Relaxed structures from a DFT study of a 3-layer stack of BN in Ab Ca Ac stacking; sites lettered from the bottom, anions in capitals

They can include metastable forms, forms that only their symmetry keeps from distorting, and reference structures, such as a clean host or a free molecule. Many lattices were held, and may come from another functional.

A free-standing sheet (3 B and 3 N atoms), relaxed in r2SCAN+rVV10:
6
Lattice="2.1632 -1.2489 0 2.1632 1.2489 0 0 0 21" pbc="T T F"
N 0 0 7.218
B 1.442 0 7.22
B 0 0 10.497
N 2.884 0 10.496
N 0 0 13.786
B 2.884 0 13.783

A free-standing sheet (3 B and 3 N atoms), relaxed in rev-vdW-DF2:
6
Lattice="2.1726 -1.2544 0 2.1726 1.2544 0 0 0 21" pbc="T T F"
N 0 0 7.224
B 1.448 0 7.225
B 0 0 10.495
N 2.897 0 10.495
N 0 0 13.781
B 2.897 0 13.78

A free-standing sheet (3 B and 3 N atoms), relaxed in optB86b-vdW:
6
Lattice="2.1739 -1.2551 0 2.1739 1.2551 0 0 0 21" pbc="T T F"
N 0 0 7.239
B 1.449 0 7.239
B 0 0 10.495
N 2.899 0 10.495
N 0 0 13.767
B 2.899 0 13.766

A free-standing sheet (3 B and 3 N atoms), relaxed in LDA:
6
Lattice="2.156 -1.2447 0 2.156 1.2447 0 0 0 21" pbc="T T F"
N 0 0 7.267
B 1.437 0 7.269
B 0 0 10.492
N 2.875 0 10.492
N 0 0 13.741
B 2.875 0 13.739
